Relaxed structures from a DFT study of an adlayer of OH on W(110)

They can include metastable forms and reference structures, such as a clean host or a free molecule. Learned potentials proposed many of the starting structures, and made any amorphous part.

A slab (H20O20W64), relaxed in rev-vdW-DF2 with the first 32 atoms held:
104
Lattice="10.9878 0 0 -3.6626 10.3594 0 0 0 22.5" pbc="T T F"
W 0 0 6
W 2.747 0 6
W 5.494 0 6
W 8.241 0 6
W -0.916 2.59 6
W 1.831 2.59 6
W 4.578 2.59 6
W 7.325 2.59 6
W -1.831 5.18 6
W 0.916 5.18 6
W 3.663 5.18 6
W 6.41 5.18 6
W -2.747 7.769 6
W 0 7.769 6
W 2.747 7.769 6
W 5.494 7.769 6
W 0.916 1.295 8.243
W 3.663 1.295 8.243
W 6.41 1.295 8.243
W 9.156 1.295 8.243
W 0 3.885 8.243
W 2.747 3.885 8.243
W 5.494 3.885 8.243
W 8.241 3.885 8.243
W -0.916 6.475 8.243
W 1.831 6.475 8.243
W 4.578 6.475 8.243
W 7.325 6.475 8.243
W -1.831 9.064 8.243
W 0.916 9.064 8.243
W 3.663 9.064 8.243
W 6.41 9.064 8.243
W 0.932 5.187 10.429
W 3.646 5.186 10.433
W 6.426 5.187 10.428
W 9.14 5.186 10.433
W 0.016 0.002 10.499
W 2.748 0.013 10.514
W 5.51 0.002 10.499
W 8.242 0.012 10.514
W -0.9 2.584 10.505
W 1.855 2.575 10.516
W 4.594 2.584 10.505
W 7.349 2.575 10.516
W 0.001 7.77 10.509
W 2.732 7.764 10.513
W 5.495 7.77 10.508
W 8.226 7.764 10.513
W -0.063 3.926 12.606
W 5.431 3.926 12.605
W -0.869 6.402 12.61
W 4.625 6.402 12.609
W 2.755 3.985 12.7
W 8.249 3.985 12.7
W 0.86 9.101 12.653
W 6.353 9.101 12.653
W 1.06 1.22 12.774
W 6.554 1.219 12.774
W 3.798 1.323 12.809
W 9.291 1.323 12.81
W 1.775 6.339 12.832
W 7.269 6.339 12.833
W -1.866 8.997 12.759
W 3.628 8.997 12.759
O 1.264 3.002 13.91
O 6.758 3.002 13.91
O 4.086 3.116 13.933
O 9.579 3.115 13.934
O -2.186 7.264 13.871
O 3.308 7.264 13.871
O 2.44 1.072 14.426
O 7.935 1.071 14.427
O 0.365 6.747 14.412
O 5.858 6.745 14.412
O -0.443 9.092 14.356
O 5.05 9.091 14.357
O -0.339 1.018 14.492
O 5.155 1.018 14.492
O 2.341 5.08 14.519
O 7.834 5.08 14.518
O 2.189 9.186 14.505
O 7.683 9.187 14.504
H -0.279 8.171 14.731
H 5.214 8.171 14.732
H 2.682 0.17 14.782
H 8.176 0.17 14.782
H 1.618 2.757 14.798
H 7.113 2.759 14.798
H 3.124 5.53 14.899
H 8.618 5.527 14.899
H 1.85 10.133 14.871
H 7.344 10.134 14.87
H -0.479 1.809 15.054
H 5.014 1.808 15.054
H 0.269 6.026 15.085
H 5.761 6.022 15.084
H 2.246 8.391 15.078
H 7.741 8.393 15.077
H -0.534 4.066 15.526
H 4.943 4.061 15.523
H 0.928 4.52 15.812
H 6.402 4.508 15.829
O 0.003 4.617 16.138
O 5.474 4.614 16.139
